Relaxed crystal structures

CdSnAs2 (R3m), relaxed in r2SCAN+rVV10:
{"group": "R3m", "cell": {"a": 4.323, "c": 20.919}, "sites": [["Cd", "3a", 0, 0, 0], ["As", "3a", 0, 0, 0.1309], ["Sn", "3a", 0, 0, 0.516], ["As", "3a", 0, 0, 0.6378]]}

CdSnAs2 (P3m1), relaxed in r2SCAN+rVV10:
{"group": "P3m1", "cell": {"a": 4.307, "c": 7.039}, "sites": [["Cd", "1a", 0, 0, 0], ["As", "1a", 0, 0, 0.3906], ["Sn", "1b", "1/3", "2/3", 0.5474], ["As", "1b", "1/3", "2/3", 0.91]]}

CdSnAs2 (Cmmm), relaxed in r2SCAN+rVV10:
{"group": "Cmmm", "cell": {"a": 10.76, "b": 10.308, "c": 4.27}, "sites": [["Cd", "4g", 0.1842, 0, 0], ["As", "4h", 0.3212, 0, 0.5], ["As", "4i", 0, 0.1775, 0], ["Sn", "4j", 0, 0.3271, 0.5]]}

CdSnAs2 (P2/m), relaxed in r2SCAN+rVV10:
{"group": "P2/m", "cell": {"a": 7.413, "b": 4.264, "c": 6.993, "beta": 91.41}, "sites": [["Cd", "2m", 0.2441, 0, 0.8949], ["As", "2n", 0.3801, 0.5, 0.7416], ["As", "2m", 0.1145, 0, 0.2437], ["Sn", "2n", 0.2857, 0.5, 0.3774]]}

CdSnAs2 (Pbam), relaxed in r2SCAN+rVV10:
{"group": "Pbam", "cell": {"a": 14.877, "b": 7.173, "c": 4.245}, "sites": [["Cd", "4g", 0.149, 0.6362, 0], ["Sn", "4h", 0.0983, 0.1395, 0.5], ["As", "4h", 0.0733, 0.7774, 0.5], ["As", "4g", 0.1819, 0.2735, 0]]}

CdSnAs2 (Pbam), relaxed in r2SCAN+rVV10:
{"group": "Pbam", "cell": {"a": 15.131, "b": 7.094, "c": 4.266}, "sites": [["Cd", "4h", 0.0898, 0.7981, 0.5], ["Sn", "4g", 0.1731, 0.2976, 0], ["As", "4h", 0.0876, 0.1778, 0.5], ["As", "4g", 0.1663, 0.6661, 0]]}

CdSnAs2 (Pbam), relaxed in PBEsol:
{"group": "Pbam", "cell": {"a": 29.831, "b": 7.199, "c": 4.266}, "sites": [["Cd", "4g", 0.0552, 0.8436, 0], ["Cd", "4g", 0.2004, 0.1177, 0], ["Sn", "4h", 0.077, 0.3351, 0.5], ["Sn", "4h", 0.1747, 0.6189, 0.5], ["As", "4g", 0.0358, 0.202, 0], ["As", "4h", 0.0887, 0.6969, 0.5], ["As", "4h", 0.1633, 0.2565, 0.5], ["As", "4g", 0.216, 0.7556, 0]]}

CdSnAs2 (Pbam), relaxed in r2SCAN+rVV10:
{"group": "Pbam", "cell": {"a": 29.71, "b": 7.067, "c": 4.255}, "sites": [["Cd", "4g", 0.0599, 0.8829, 0], ["Cd", "4g", 0.196, 0.1099, 0], ["Sn", "4h", 0.0729, 0.3632, 0.5], ["Sn", "4h", 0.1769, 0.6118, 0.5], ["As", "4g", 0.0302, 0.2353, 0], ["As", "4h", 0.093, 0.725, 0.5], ["As", "4h", 0.1575, 0.2496, 0.5], ["As", "4g", 0.2188, 0.7474, 0]]}
